Relaxed structures from a DFT study of P at the Σ7 (0001) twist grain boundary in hcp Ru

They can include metastable forms and reference structures, such as a clean host or a free molecule. Learned potentials proposed many of the starting structures, and made any amorphous part.

A periodic cell (PRu251), relaxed in r2SCAN with the first 42 atoms held:
252
Lattice="12.3917 0 0 -6.1959 10.7316 0 0 0 25.8435" pbc="T T T"
Ru 8.261 0 1.094
Ru 2.065 3.577 1.094
Ru -4.131 7.154 1.094
Ru 5.596 0.525 1.155
Ru 2.943 1.006 1.155
Ru 0.365 1.547 1.186
Ru 10.049 2.046 1.155
Ru 7.354 2.487 1.186
Ru 4.674 3.119 1.186
Ru -0.6 4.102 1.155
Ru 9.139 4.584 1.155
Ru 6.561 5.124 1.186
Ru 3.853 5.623 1.155
Ru 1.158 6.065 1.186
Ru -1.523 6.697 1.186
Ru 5.596 7.679 1.155
Ru 2.943 8.161 1.155
Ru 0.365 8.702 1.186
Ru -2.343 9.2 1.155
Ru -5.039 9.642 1.186
Ru 4.674 10.274 1.186
Ru 4.131 0 24.749
Ru 6.796 0.525 24.688
Ru 9.449 1.006 24.688
Ru -0.365 1.547 24.658
Ru 2.343 2.046 24.688
Ru 5.038 2.487 24.658
Ru 7.718 3.119 24.658
Ru -2.065 3.577 24.749
Ru 0.6 4.102 24.688
Ru 3.253 4.584 24.688
Ru 5.831 5.124 24.658
Ru 8.539 5.623 24.688
Ru -1.158 6.065 24.658
Ru 1.522 6.697 24.658
Ru 4.131 7.154 24.749
Ru 6.796 7.679 24.688
Ru -2.943 8.161 24.688
Ru -0.365 8.702 24.658
Ru 2.343 9.2 24.688
Ru 5.038 9.642 24.658
Ru -4.674 10.274 24.658
Ru 4.134 0.001 3.301
Ru 1.49 0.495 3.255
Ru 11.223 1.04 3.255
Ru 8.567 1.529 3.258
Ru 5.885 2.045 3.256
Ru 3.239 2.554 3.257
Ru 0.595 3.077 3.255
Ru -2.063 3.579 3.301
Ru 7.687 4.073 3.257
Ru 5.029 4.617 3.256
Ru 2.372 5.107 3.256
Ru -0.312 5.622 3.265
Ru -2.956 6.129 3.257
Ru 6.792 6.654 3.257
Ru 4.135 7.155 3.299
Ru 1.489 7.651 3.255
Ru -1.168 8.195 3.254
Ru -3.824 8.683 3.258
Ru 5.885 9.199 3.256
Ru 3.239 9.706 3.258
Ru 0.595 10.23 3.258
Ru 8.269 0.001 5.367
Ru 5.614 0.51 5.384
Ru 2.962 1.024 5.384
Ru 0.312 1.533 5.39
Ru 10.037 2.047 5.382
Ru 7.381 2.553 5.395
Ru 4.726 3.074 5.395
Ru 2.074 3.581 5.372
Ru -0.583 4.087 5.384
Ru 9.157 4.602 5.391
Ru 6.508 5.113 5.395
Ru 3.845 5.624 5.382
Ru 1.184 6.128 5.395
Ru -1.47 6.652 5.396
Ru -4.123 7.156 5.367
Ru 5.615 7.666 5.38
Ru 2.961 8.178 5.383
Ru 0.309 8.688 5.402
Ru -2.353 9.203 5.384
Ru -5.009 9.705 5.394
Ru 4.726 10.228 5.39
Ru 1.491 0.509 7.532
Ru 11.226 1.029 7.527
Ru 8.569 1.533 7.542
Ru 5.908 2.047 7.532
Ru 3.255 2.562 7.545
Ru 0.609 3.065 7.526
Ru 7.689 4.088 7.54
Ru 5.034 4.609 7.533
Ru 2.374 5.111 7.541
Ru -0.29 5.625 7.546
Ru -2.941 6.136 7.538
Ru 6.801 6.649 7.545
Ru 1.487 7.663 7.529
Ru -1.164 8.187 7.53
Ru -3.822 8.687 7.547
Ru 5.908 9.204 7.532
Ru 3.256 9.713 7.542
Ru 0.602 10.221 7.548
Ru 4.141 -0.001 7.563
Ru -2.061 3.579 7.551
Ru 4.144 7.161 7.555
Ru 8.275 0.002 9.623
Ru 2.078 3.582 9.627
Ru -4.109 7.153 9.63
Ru 5.619 0.506 9.664
Ru 2.977 1.033 9.663
Ru 0.331 1.547 9.664
Ru 10.041 2.054 9.663
Ru 7.385 2.541 9.671
Ru 4.728 3.088 9.663
Ru -0.566 4.068 9.658
Ru 9.174 4.613 9.678
Ru 6.525 5.114 9.677
Ru 3.848 5.635 9.654
Ru 1.185 6.113 9.67
Ru -1.459 6.671 9.692
Ru 5.622 7.663 9.664
Ru 2.972 8.181 9.66
Ru 0.332 8.687 9.683
Ru -2.354 9.203 9.678
Ru -5.008 9.699 9.674
Ru 4.722 10.241 9.669
P -0.544 5.498 11.581
Ru 1.527 0.501 11.726
Ru 11.257 1.096 11.731
Ru 5.852 2.04 11.731
Ru 5.024 4.675 11.734
Ru 5.849 9.193 11.737
Ru 8.572 1.539 11.765
Ru 3.281 2.589 11.764
Ru 0.646 3.034 11.817
Ru 10.299 3.547 11.845
Ru 7.742 4.031 11.75
Ru 2.393 5.098 11.78
Ru -2.93 6.153 11.809
Ru 6.809 6.638 11.773
Ru 4.157 7.168 11.825
Ru 1.539 7.612 11.762
Ru -1.141 8.315 11.789
Ru -3.844 8.693 11.771
Ru 3.252 9.699 11.764
Ru 0.615 10.223 11.766
Ru -2.036 10.713 11.829
Ru 0.349 5.601 13.708
Ru 2.084 3.564 14.023
Ru 8.251 7.148 14.023
Ru 2.049 10.714 14.014
Ru 10.851 0.455 14.101
Ru 1.143 1.073 14.121
Ru 3.828 1.528 14.075
Ru 6.541 2.024 14.111
Ru 9.124 2.577 14.085
Ru -0.637 3.028 14.076
Ru 4.66 4.031 14.113
Ru 7.334 4.666 14.108
Ru -2.367 5.103 14.123
Ru 2.94 6.147 14.076
Ru 5.577 6.619 14.077
Ru -1.56 7.599 14.111
Ru 1.136 8.248 14.112
Ru 3.841 8.681 14.081
Ru 6.543 9.181 14.116
Ru -3.275 9.728 14.083
Ru -0.613 10.199 14.078
Ru 0.573 4.099 16.144
Ru 1.446 6.639 16.134
Ru 6.775 0.498 16.18
Ru 9.417 1.019 16.181
Ru -0.332 1.535 16.173
Ru 2.353 2.05 16.173
Ru 5.011 2.531 16.175
Ru 7.664 3.078 16.18
Ru 10.319 3.572 16.229
Ru 3.215 4.605 16.173
Ru 5.869 5.107 16.182
Ru 8.546 5.625 16.18
Ru -1.168 6.107 16.169
Ru 4.115 7.149 16.217
Ru 6.767 7.651 16.184
Ru -2.975 8.18 16.178
Ru -0.331 8.678 16.18
Ru 2.353 9.198 16.171
Ru 5.011 9.693 16.178
Ru -4.724 10.231 16.186
Ru -2.079 10.729 16.22
Ru 10.902 0.504 18.313
Ru 1.164 1.025 18.313
Ru 3.822 1.528 18.302
Ru 6.484 2.04 18.316
Ru 9.135 2.551 18.303
Ru -0.595 3.068 18.303
Ru 2.045 3.576 18.277
Ru 4.702 4.08 18.309
Ru 7.36 4.601 18.315
Ru -2.371 5.11 18.303
Ru 0.291 5.617 18.295
Ru 2.931 6.134 18.296
Ru 5.59 6.641 18.303
Ru 8.247 7.152 18.285
Ru -1.491 7.65 18.314
Ru 1.167 8.171 18.309
Ru 3.822 8.683 18.299
Ru 6.483 9.195 18.317
Ru -3.254 9.706 18.305
Ru -0.603 10.219 18.301
Ru 2.053 10.726 18.284
Ru 3.234 4.598 20.45
Ru 1.47 6.647 20.447
Ru -0.308 8.685 20.441
Ru 6.779 0.507 20.462
Ru 9.431 1.021 20.462
Ru -0.309 1.532 20.451
Ru 2.354 2.046 20.459
Ru 5.011 2.548 20.45
Ru 7.667 3.07 20.453
Ru 10.319 3.575 20.469
Ru 0.584 4.085 20.462
Ru 5.886 5.109 20.451
Ru 8.55 5.621 20.461
Ru -1.182 6.124 20.45
Ru 4.121 7.152 20.477
Ru 6.779 7.662 20.463
Ru -2.96 8.175 20.462
Ru 2.353 9.197 20.46
Ru 5.01 9.702 20.453
Ru -4.725 10.225 20.452
Ru -2.073 10.729 20.478
Ru 2.061 3.577 22.544
Ru 8.256 7.152 22.545
Ru 2.06 10.729 22.545
Ru 10.902 0.494 22.588
Ru 1.167 1.038 22.588
Ru 3.823 1.526 22.586
Ru 6.506 2.042 22.589
Ru 9.152 2.551 22.586
Ru -0.596 3.075 22.588
Ru 4.704 4.071 22.587
Ru 7.362 4.615 22.588
Ru -2.372 5.104 22.589
Ru 0.31 5.619 22.581
Ru 2.954 6.126 22.587
Ru 5.599 6.652 22.587
Ru -1.489 7.648 22.588
Ru 1.166 8.191 22.59
Ru 3.823 8.68 22.586
Ru 6.506 9.196 22.589
Ru -3.241 9.704 22.587
Ru -0.596 10.227 22.585

A periodic cell (PRu251), relaxed in r2SCAN with the first 42 atoms held:
252
Lattice="12.3917 0 0 -6.1959 10.7316 0 0 0 25.8435" pbc="T T T"
Ru 8.261 0 1.094
Ru 2.065 3.577 1.094
Ru -4.131 7.154 1.094
Ru 5.596 0.525 1.155
Ru 2.943 1.006 1.155
Ru 0.365 1.547 1.186
Ru 10.049 2.046 1.155
Ru 7.354 2.487 1.186
Ru 4.674 3.119 1.186
Ru -0.6 4.102 1.155
Ru 9.139 4.584 1.155
Ru 6.561 5.124 1.186
Ru 3.853 5.623 1.155
Ru 1.158 6.065 1.186
Ru -1.523 6.697 1.186
Ru 5.596 7.679 1.155
Ru 2.943 8.161 1.155
Ru 0.365 8.702 1.186
Ru -2.343 9.2 1.155
Ru -5.039 9.642 1.186
Ru 4.674 10.274 1.186
Ru 4.131 0 24.749
Ru 6.796 0.525 24.688
Ru 9.449 1.006 24.688
Ru -0.365 1.547 24.658
Ru 2.343 2.046 24.688
Ru 5.038 2.487 24.658
Ru 7.718 3.119 24.658
Ru -2.065 3.577 24.749
Ru 0.6 4.102 24.688
Ru 3.253 4.584 24.688
Ru 5.831 5.124 24.658
Ru 8.539 5.623 24.688
Ru -1.158 6.065 24.658
Ru 1.522 6.697 24.658
Ru 4.131 7.154 24.749
Ru 6.796 7.679 24.688
Ru -2.943 8.161 24.688
Ru -0.365 8.702 24.658
Ru 2.343 9.2 24.688
Ru 5.038 9.642 24.658
Ru -4.674 10.274 24.658
Ru 4.119 0.002 3.301
Ru 1.477 0.495 3.255
Ru 11.212 1.04 3.255
Ru 8.556 1.528 3.259
Ru 5.872 2.044 3.256
Ru 3.227 2.551 3.256
Ru 0.581 3.076 3.265
Ru 10.317 3.577 3.299
Ru 7.672 4.072 3.255
Ru 5.016 4.618 3.255
Ru 2.358 5.105 3.257
Ru -0.323 5.622 3.254
Ru -2.97 6.131 3.256
Ru 6.777 6.653 3.256
Ru 4.12 7.155 3.3
Ru 1.476 7.649 3.256
Ru -1.18 8.196 3.257
Ru -3.838 8.683 3.259
Ru 5.872 9.198 3.256
Ru 3.227 9.707 3.258
Ru 0.581 10.231 3.257
Ru 8.244 0 5.368
Ru 5.588 0.51 5.385
Ru 2.935 1.021 5.392
Ru 0.287 1.535 5.392
Ru 10.015 2.046 5.389
Ru 7.355 2.549 5.393
Ru 4.7 3.071 5.392
Ru 2.048 3.578 5.367
Ru -0.608 4.088 5.381
Ru 9.13 4.6 5.38
Ru 6.478 5.111 5.392
Ru 3.816 5.625 5.381
Ru 1.158 6.127 5.398
Ru -1.495 6.65 5.39
Ru 8.243 7.155 5.364
Ru 5.587 7.664 5.381
Ru 2.936 8.178 5.384
Ru 0.286 8.688 5.397
Ru -2.379 9.201 5.383
Ru -5.035 9.705 5.394
Ru 4.699 10.227 5.394
Ru 1.447 0.51 7.538
Ru 11.19 1.032 7.529
Ru 8.53 1.533 7.545
Ru 5.864 2.046 7.533
Ru 3.217 2.552 7.535
Ru 7.639 4.083 7.528
Ru 4.985 4.606 7.533
Ru 2.332 5.113 7.536
Ru -0.332 5.623 7.528
Ru -2.981 6.137 7.539
Ru 6.758 6.646 7.539
Ru 1.45 7.658 7.537
Ru -1.206 8.182 7.531
Ru -3.863 8.689 7.542
Ru 5.866 9.2 7.531
Ru 3.215 9.711 7.546
Ru 0.563 10.223 7.543
Ru 4.102 0.001 7.564
Ru 0.557 3.066 7.553
Ru 10.294 3.576 7.551
Ru 4.101 7.155 7.56
Ru 8.229 0.002 9.624
Ru 2.03 3.578 9.617
Ru 8.227 7.159 9.62
Ru 5.574 0.502 9.672
Ru 2.921 1.018 9.679
Ru 0.29 1.553 9.694
Ru 9.985 2.049 9.664
Ru 7.325 2.537 9.666
Ru 4.666 3.081 9.675
Ru -0.634 4.076 9.669
Ru 9.108 4.607 9.651
Ru 6.464 5.111 9.667
Ru 3.781 5.628 9.664
Ru 1.126 6.111 9.668
Ru -1.52 6.656 9.67
Ru 5.569 7.658 9.666
Ru 2.93 8.184 9.675
Ru 0.281 8.687 9.669
Ru -2.401 9.202 9.665
Ru -5.064 9.693 9.663
Ru 4.687 10.246 9.665
P 0.617 3.204 11.677
Ru 7.674 4.045 11.727
Ru 4.984 4.671 11.739
Ru 1.473 7.611 11.734
Ru -1.189 8.217 11.733
Ru 5.789 9.184 11.739
Ru 1.512 0.414 11.775
Ru 11.201 1.124 11.764
Ru 8.487 1.528 11.775
Ru 5.755 2.028 11.751
Ru 3.209 2.543 11.787
Ru 10.189 3.592 11.812
Ru 2.281 5.1 11.795
Ru -0.424 5.598 11.77
Ru -2.988 6.136 11.752
Ru 6.758 6.632 11.76
Ru 4.09 7.15 11.826
Ru -3.907 8.695 11.771
Ru 3.245 9.758 11.761
Ru 0.572 10.2 11.767
Ru -2.083 10.727 11.831
Ru -0.483 3.058 13.818
Ru 8.299 0.006 14.018
Ru -4.09 7.152 14.013
Ru 10.918 0.465 14.123
Ru 1.22 1.06 14.12
Ru 3.903 1.526 14.083
Ru 6.622 2.03 14.1
Ru 9.178 2.558 14.073
Ru 2.127 3.604 14.056
Ru 4.733 4.035 14.105
Ru 7.4 4.667 14.11
Ru -2.303 5.113 14.066
Ru 0.428 5.629 14.119
Ru 2.99 6.139 14.09
Ru 5.63 6.63 14.082
Ru -1.47 7.614 14.116
Ru 1.201 8.241 14.112
Ru 3.899 8.698 14.068
Ru 6.601 9.181 14.104
Ru -3.21 9.713 14.077
Ru -0.565 10.204 14.087
Ru 6.823 0.503 16.176
Ru 9.473 1.026 16.177
Ru -0.276 1.554 16.154
Ru 2.408 2.045 16.19
Ru 5.07 2.537 16.182
Ru 7.724 3.083 16.172
Ru -2.007 3.571 16.191
Ru 0.618 4.069 16.156
Ru 3.276 4.593 16.166
Ru 5.92 5.112 16.176
Ru 8.607 5.626 16.175
Ru -1.133 6.11 16.183
Ru 1.528 6.666 16.181
Ru 4.169 7.16 16.222
Ru 6.826 7.653 16.176
Ru -2.923 8.176 16.178
Ru -0.275 8.688 16.18
Ru 2.41 9.206 16.182
Ru 5.062 9.689 16.182
Ru -4.673 10.237 16.172
Ru -2.027 10.73 16.225
Ru 8.29 0.001 18.284
Ru 10.949 0.508 18.311
Ru 1.201 1.028 18.311
Ru 3.864 1.532 18.304
Ru 6.528 2.043 18.313
Ru 9.182 2.559 18.297
Ru -0.561 3.068 18.291
Ru 2.087 3.581 18.285
Ru 4.746 4.082 18.314
Ru 7.403 4.603 18.31
Ru -2.333 5.101 18.296
Ru 0.334 5.616 18.307
Ru 2.984 6.13 18.301
Ru 5.634 6.645 18.304
Ru -4.101 7.152 18.286
Ru -1.451 7.658 18.313
Ru 1.207 8.183 18.316
Ru 3.863 8.686 18.305
Ru 6.527 9.196 18.312
Ru -3.215 9.707 18.301
Ru -0.562 10.222 18.306
Ru -0.283 1.534 20.449
Ru 7.695 3.071 20.45
Ru -1.158 6.125 20.443
Ru 4.149 0 20.479
Ru 6.806 0.51 20.462
Ru 9.458 1.024 20.454
Ru 2.381 2.046 20.455
Ru 5.039 2.55 20.454
Ru -2.046 3.578 20.477
Ru 0.608 4.086 20.46
Ru 3.261 4.599 20.462
Ru 5.913 5.11 20.451
Ru 8.578 5.622 20.46
Ru 1.497 6.649 20.453
Ru 4.148 7.153 20.479
Ru 6.806 7.663 20.461
Ru -2.934 8.177 20.462
Ru -0.284 8.687 20.451
Ru 2.381 9.202 20.463
Ru 5.038 9.704 20.452
Ru -4.699 10.226 20.451
Ru 8.271 0.001 22.544
Ru 2.073 3.576 22.546
Ru -4.121 7.153 22.545
Ru 10.914 0.494 22.589
Ru 1.179 1.039 22.589
Ru 3.835 1.527 22.585
Ru 6.519 2.043 22.588
Ru 9.164 2.551 22.587
Ru -0.582 3.075 22.583
Ru 4.718 4.072 22.588
Ru 7.376 4.615 22.588
Ru -2.36 5.103 22.587
Ru 0.322 5.62 22.588
Ru 2.968 6.128 22.587
Ru 5.614 6.652 22.587
Ru -1.477 7.647 22.588
Ru 1.179 8.193 22.588
Ru 3.836 8.68 22.587
Ru 6.519 9.197 22.588
Ru -3.228 9.706 22.587
Ru -0.582 10.23 22.588

A periodic cell (PRu251), relaxed in r2SCAN with the first 42 atoms held:
252
Lattice="12.3917 0 0 -6.1959 10.7316 0 0 0 25.8435" pbc="T T T"
Ru 8.261 0 1.094
Ru 2.065 3.577 1.094
Ru -4.131 7.154 1.094
Ru 5.596 0.525 1.155
Ru 2.943 1.006 1.155
Ru 0.365 1.547 1.186
Ru 10.049 2.046 1.155
Ru 7.354 2.487 1.186
Ru 4.674 3.119 1.186
Ru -0.6 4.102 1.155
Ru 9.139 4.584 1.155
Ru 6.561 5.124 1.186
Ru 3.853 5.623 1.155
Ru 1.158 6.065 1.186
Ru -1.523 6.697 1.186
Ru 5.596 7.679 1.155
Ru 2.943 8.161 1.155
Ru 0.365 8.702 1.186
Ru -2.343 9.2 1.155
Ru -5.039 9.642 1.186
Ru 4.674 10.274 1.186
Ru 4.131 0 24.749
Ru 6.796 0.525 24.688
Ru 9.449 1.006 24.688
Ru -0.365 1.547 24.658
Ru 2.343 2.046 24.688
Ru 5.038 2.487 24.658
Ru 7.718 3.119 24.658
Ru -2.065 3.577 24.749
Ru 0.6 4.102 24.688
Ru 3.253 4.584 24.688
Ru 5.831 5.124 24.658
Ru 8.539 5.623 24.688
Ru -1.158 6.065 24.658
Ru 1.522 6.697 24.658
Ru 4.131 7.154 24.749
Ru 6.796 7.679 24.688
Ru -2.943 8.161 24.688
Ru -0.365 8.702 24.658
Ru 2.343 9.2 24.688
Ru 5.038 9.642 24.658
Ru -4.674 10.274 24.658
Ru 4.129 -0.001 3.297
Ru 1.485 0.495 3.262
Ru 11.22 1.04 3.254
Ru 8.563 1.528 3.257
Ru 5.881 2.044 3.254
Ru 3.234 2.554 3.257
Ru 0.594 3.077 3.257
Ru -2.067 3.578 3.297
Ru 7.682 4.072 3.255
Ru 5.025 4.616 3.262
Ru 2.366 5.102 3.258
Ru -0.315 5.622 3.262
Ru -2.96 6.13 3.257
Ru 6.787 6.653 3.257
Ru 4.131 7.155 3.297
Ru 1.485 7.65 3.253
Ru -1.172 8.195 3.256
Ru -3.83 8.682 3.257
Ru 5.88 9.197 3.255
Ru 3.236 9.707 3.256
Ru 0.591 10.23 3.256
Ru 8.261 0 5.366
Ru 5.605 0.508 5.382
Ru 2.951 1.022 5.378
Ru 0.302 1.532 5.387
Ru 10.029 2.047 5.382
Ru 7.373 2.549 5.392
Ru 4.718 3.073 5.386
Ru 2.065 3.577 5.393
Ru -0.591 4.088 5.378
Ru 9.15 4.599 5.38
Ru 6.498 5.11 5.394
Ru 3.836 5.622 5.377
Ru 1.176 6.127 5.386
Ru -1.478 6.649 5.394
Ru -4.131 7.155 5.366
Ru 5.604 7.664 5.38
Ru 2.953 8.178 5.382
Ru 0.302 8.688 5.392
Ru -2.361 9.201 5.381
Ru -5.019 9.704 5.393
Ru 4.717 10.227 5.392
Ru 1.473 0.5 7.533
Ru 11.212 1.032 7.529
Ru 8.556 1.535 7.543
Ru 5.89 2.042 7.529
Ru 3.241 2.557 7.537
Ru 0.591 3.068 7.536
Ru 7.676 4.083 7.53
Ru 5.025 4.605 7.533
Ru 2.36 5.108 7.535
Ru -0.306 5.628 7.533
Ru -2.955 6.133 7.54
Ru 6.787 6.647 7.54
Ru 1.482 7.66 7.529
Ru -1.179 8.184 7.53
Ru -3.835 8.685 7.54
Ru 5.892 9.197 7.53
Ru 3.246 9.709 7.543
Ru 0.587 10.22 7.543
Ru 4.128 0.003 7.557
Ru -2.064 3.577 7.558
Ru 4.128 7.153 7.557
P 2.064 3.58 9.512
Ru 8.261 0 9.621
Ru -4.131 7.154 9.623
Ru 5.604 0.499 9.666
Ru 2.943 1.015 9.673
Ru 0.321 1.525 9.672
Ru 10.021 2.051 9.666
Ru 7.344 2.54 9.669
Ru 4.714 3.093 9.672
Ru -0.595 4.098 9.673
Ru 9.177 4.601 9.666
Ru 6.518 5.112 9.667
Ru 3.845 5.62 9.673
Ru 1.159 6.113 9.672
Ru -1.491 6.666 9.668
Ru 5.591 7.638 9.666
Ru 2.961 8.182 9.666
Ru 0.323 8.668 9.669
Ru -2.377 9.225 9.665
Ru -5.028 9.685 9.667
Ru 4.723 10.256 9.669
Ru 11.233 1.097 11.739
Ru 5.825 2.028 11.739
Ru 7.723 4.035 11.733
Ru 1.526 7.61 11.737
Ru -1.162 8.25 11.733
Ru 5.826 9.181 11.734
Ru 1.521 0.441 11.753
Ru 8.529 1.532 11.763
Ru 3.222 2.581 11.765
Ru 0.623 3.074 11.764
Ru 10.32 3.579 11.83
Ru 5.052 4.674 11.753
Ru 2.35 5.078 11.765
Ru -0.38 5.617 11.754
Ru -2.945 6.153 11.768
Ru 6.799 6.628 11.768
Ru 4.135 7.158 11.831
Ru -3.858 8.683 11.769
Ru 3.257 9.734 11.762
Ru 0.603 10.199 11.762
Ru -2.065 10.726 11.83
Ru 8.261 0 14.014
Ru 3.856 1.546 14.039
Ru -0.588 3.04 14.039
Ru 2.066 3.577 14.004
Ru 2.929 6.142 14.04
Ru -4.131 7.154 14.015
Ru 10.868 0.452 14.108
Ru 1.162 1.086 14.111
Ru 6.566 2.029 14.108
Ru 9.137 2.569 14.077
Ru 4.674 4.04 14.112
Ru 7.352 4.664 14.105
Ru -2.348 5.108 14.079
Ru 0.361 5.603 14.111
Ru 5.599 6.632 14.08
Ru -1.52 7.61 14.105
Ru 1.155 8.246 14.107
Ru 3.855 8.688 14.077
Ru 6.562 9.185 14.105
Ru -3.249 9.72 14.079
Ru -0.598 10.203 14.077
Ru 4.133 0.001 16.213
Ru 6.787 0.5 16.176
Ru 9.434 1.026 16.175
Ru -0.315 1.536 16.171
Ru 2.375 2.053 16.175
Ru 5.024 2.536 16.171
Ru 7.683 3.082 16.175
Ru -2.065 3.575 16.214
Ru 0.592 4.071 16.175
Ru 3.232 4.606 16.175
Ru 5.88 5.113 16.175
Ru 8.564 5.627 16.178
Ru -1.171 6.112 16.174
Ru 1.489 6.659 16.171
Ru 4.13 7.156 16.214
Ru 6.789 7.656 16.178
Ru -2.958 8.178 16.178
Ru -0.314 8.688 16.175
Ru 2.37 9.203 16.175
Ru 5.026 9.692 16.175
Ru -4.707 10.237 16.174
Ru 8.261 -0.001 18.283
Ru 10.914 0.505 18.311
Ru 1.178 1.027 18.312
Ru 3.835 1.53 18.298
Ru 6.496 2.044 18.311
Ru 9.15 2.554 18.301
Ru -0.592 3.067 18.299
Ru 2.065 3.576 18.283
Ru 4.716 4.082 18.312
Ru 7.373 4.604 18.312
Ru -2.362 5.106 18.302
Ru 0.301 5.619 18.312
Ru 2.953 6.132 18.298
Ru 5.603 6.645 18.302
Ru -4.13 7.154 18.287
Ru -1.479 7.658 18.312
Ru 1.177 8.18 18.311
Ru 3.834 8.684 18.301
Ru 6.498 9.197 18.312
Ru -3.242 9.709 18.301
Ru -0.592 10.222 18.301
Ru -0.301 1.533 20.45
Ru 5.019 2.55 20.45
Ru 5.894 5.11 20.449
Ru -1.176 6.126 20.449
Ru 1.479 6.649 20.45
Ru -4.716 10.226 20.449
Ru 4.131 0 20.478
Ru 6.787 0.509 20.46
Ru 9.439 1.022 20.461
Ru 2.363 2.046 20.46
Ru 7.675 3.072 20.45
Ru -2.065 3.576 20.478
Ru 0.591 4.085 20.46
Ru 3.243 4.6 20.461
Ru 8.558 5.623 20.462
Ru 4.13 7.154 20.479
Ru 6.787 7.663 20.462
Ru -2.952 8.177 20.462
Ru -0.301 8.687 20.451
Ru 2.362 9.2 20.46
Ru 5.019 9.704 20.451
Ru 8.261 -0.001 22.544
Ru 2.065 3.576 22.544
Ru -4.131 7.154 22.545
Ru 10.906 0.494 22.588
Ru 1.171 1.039 22.589
Ru 3.826 1.526 22.586
Ru 6.51 2.042 22.588
Ru 9.154 2.55 22.587
Ru -0.592 3.076 22.586
Ru 4.709 4.071 22.588
Ru 7.366 4.615 22.588
Ru -2.369 5.103 22.587
Ru 0.314 5.619 22.589
Ru 2.959 6.127 22.587
Ru 5.604 6.652 22.587
Ru -1.486 7.648 22.588
Ru 1.17 8.193 22.588
Ru 3.827 8.681 22.587
Ru 6.51 9.197 22.588
Ru -3.237 9.705 22.587
Ru -0.592 10.229 22.587
